Relaxed structures from a DFT study of a free-standing (001) film of 8 cation layers cut from α-PbO2-type (Pbcn) GeO2; indexed on a 4.3 × 5.3 × 4.8 Å cell, bare

They can include metastable forms, forms that only their symmetry keeps from distorting, and reference structures, such as a clean host or a free molecule. Many lattices were held, and may come from another functional. Learned potentials proposed many of the starting structures, and made any amorphous part.

A film (16 Ge and 32 O atoms), relaxed in r2SCAN+rVV10:
48
Lattice="4.3053 0 0 0 5.3237 0 0 0 32.7" pbc="T T F"
O 3.561 1.83 7.013
O 2.9 4.492 7.013
Ge 3.841 0.382 7.939
Ge 2.619 3.044 7.939
O 1.344 2.054 8.678
O 0.812 4.716 8.678
O 3.155 0.498 9.62
O 3.307 3.16 9.62
Ge 2.114 1.842 10.372
Ge 0.043 4.504 10.372
O 0.959 0.641 11.173
O 1.198 3.303 11.173
O 3.138 2.05 11.961
O 3.324 4.711 11.961
Ge 4.288 0.84 12.774
Ge 2.174 3.502 12.774
O 1.147 2.065 13.58
O 1.01 4.727 13.58
O 3.304 0.597 14.348
O 3.16 3.259 14.348
Ge 2.149 1.821 15.156
Ge 0.01 4.482 15.156
O 1.003 0.6 15.971
O 1.157 3.262 15.972
O 3.155 2.06 16.729
O 3.309 4.722 16.729
Ge 4.302 0.84 17.545
Ge 2.163 3.501 17.545
O 1.152 2.063 18.352
O 1.008 4.725 18.352
O 3.302 0.595 19.121
O 3.165 3.257 19.12
Ge 2.138 1.82 19.926
Ge 0.023 4.482 19.926
O 0.988 0.61 20.739
O 1.174 3.272 20.739
O 3.115 2.019 21.527
O 3.354 4.681 21.527
Ge 4.271 0.818 22.328
Ge 2.199 3.479 22.328
O 1.006 2.161 23.08
O 1.158 4.823 23.08
O 3.501 0.605 24.022
O 2.969 3.267 24.022
Ge 1.694 2.276 24.761
Ge 0.472 4.938 24.761
O 1.413 0.828 25.687
O 0.752 3.49 25.687
